Relaxed point defects in YN (Fm-3m)

Each is one defect in a periodic cell, named by the atoms that it adds and removes. Nearby atoms may have rearranged, and its site needn't be the most stable one. Unless it was free, the lattice is the bulk crystal's, which may come from another functional.

One interstitial H atom (HN27Y27, charge +1), loosely relaxed in r2SCAN:
55
Lattice="-7.3437 0 7.3437 0 7.3437 7.3437 -7.3437 7.3437 0" pbc="T T T"
N -2.443 2.448 2.445
Y -0.042 2.438 2.436
N -4.901 4.889 2.45
Y -4.928 7.222 2.478
N -7.341 7.339 2.45
N -4.9 2.451 4.89
Y -9.788 4.907 4.906
N -7.344 4.894 4.895
Y -4.893 4.901 4.9
N -2.446 4.892 4.89
N -9.798 7.349 4.893
Y -7.356 7.34 4.906
N -4.9 7.339 4.891
Y -9.783 9.79 4.893
N -7.334 9.789 4.883
Y -4.888 9.783 4.936
Y -4.927 2.477 7.221
N -7.336 2.449 7.337
N -9.797 4.894 7.347
Y -7.358 4.907 7.339
N -4.897 4.889 7.34
Y -2.446 4.892 7.339
N -7.343 7.349 7.349
Y -4.895 7.34 7.338
N -2.45 7.345 7.344
Y 0 7.338 7.337
Y -7.341 9.79 7.331
N -4.893 9.79 7.338
Y -2.446 9.788 7.342
N -7.34 12.235 7.34
N -12.243 7.362 7.363
Y -9.812 7.361 7.362
N -9.807 9.795 7.36
H -11.678 9.23 9.233
Y -9.782 4.892 9.79
N -7.334 4.884 9.788
Y -4.887 4.938 9.781
Y -7.341 7.333 9.788
N -4.899 7.336 9.793
N -9.814 7.363 9.793
N -12.267 9.815 9.818
Y -9.671 9.822 9.823
N -7.34 9.795 9.792
Y -4.891 9.786 9.785
N -9.79 12.234 9.791
Y -7.351 12.244 9.788
Y -9.788 14.684 9.788
Y -9.787 7.338 12.237
N -7.341 7.341 12.235
N -9.788 9.793 12.233
Y -7.352 9.789 12.243
Y -14.682 12.234 12.233
N -12.237 12.227 12.227
Y -12.238 14.677 12.235
Y -12.241 12.236 14.676

One interstitial H atom (HN27Y27, charge -1), relaxed in r2SCAN:
55
Lattice="-7.3437 0 7.3437 0 7.3437 7.3437 -7.3437 7.3437 0" pbc="T T T"
Y -7.343 7.342 0
Y -4.895 2.446 2.451
N -2.448 2.446 2.453
N -4.886 4.879 2.457
Y -2.451 4.893 2.451
N -7.342 7.341 2.451
N -4.892 2.445 4.894
Y -2.45 2.446 4.893
N -7.345 4.898 4.897
Y -4.894 4.893 4.893
N -2.453 4.88 4.891
N -9.791 7.334 4.897
Y -7.344 7.339 4.895
N -4.901 7.339 4.901
N -7.338 9.792 4.895
N -7.344 2.459 7.344
N -9.792 4.897 7.342
Y -7.343 4.892 7.344
N -4.895 4.897 7.35
N -12.235 7.341 7.344
Y -9.792 7.339 7.344
N -7.345 7.346 7.343
Y -4.895 7.339 7.344
N -2.455 7.342 7.345
Y -12.245 9.784 7.35
Y -7.343 9.791 7.344
N -4.895 9.792 7.34
Y -9.783 12.245 7.349
N -7.343 12.241 7.345
N -9.794 9.793 7.352
N -12.328 9.688 9.706
N -9.694 12.323 9.704
N -7.338 4.898 9.792
Y -12.246 7.349 9.786
N -9.785 7.339 9.787
Y -7.344 7.34 9.793
N -4.897 7.334 9.79
Y -14.682 9.784 9.787
Y -9.815 9.812 9.816
N -7.346 9.791 9.792
Y -12.221 12.217 9.814
Y -7.349 12.245 9.785
Y -9.785 14.679 9.785
H -11.01 11.028 11.011
Y -9.786 7.348 12.245
N -7.344 7.342 12.235
Y -12.218 9.811 12.217
Y -7.349 9.784 12.244
Y -14.682 12.245 12.248
Y -9.813 12.216 12.217
Y -12.246 14.678 12.247
N -9.7 9.689 12.329
N -12.332 12.323 12.333
Y -9.787 9.785 14.682
Y -12.247 12.245 14.682
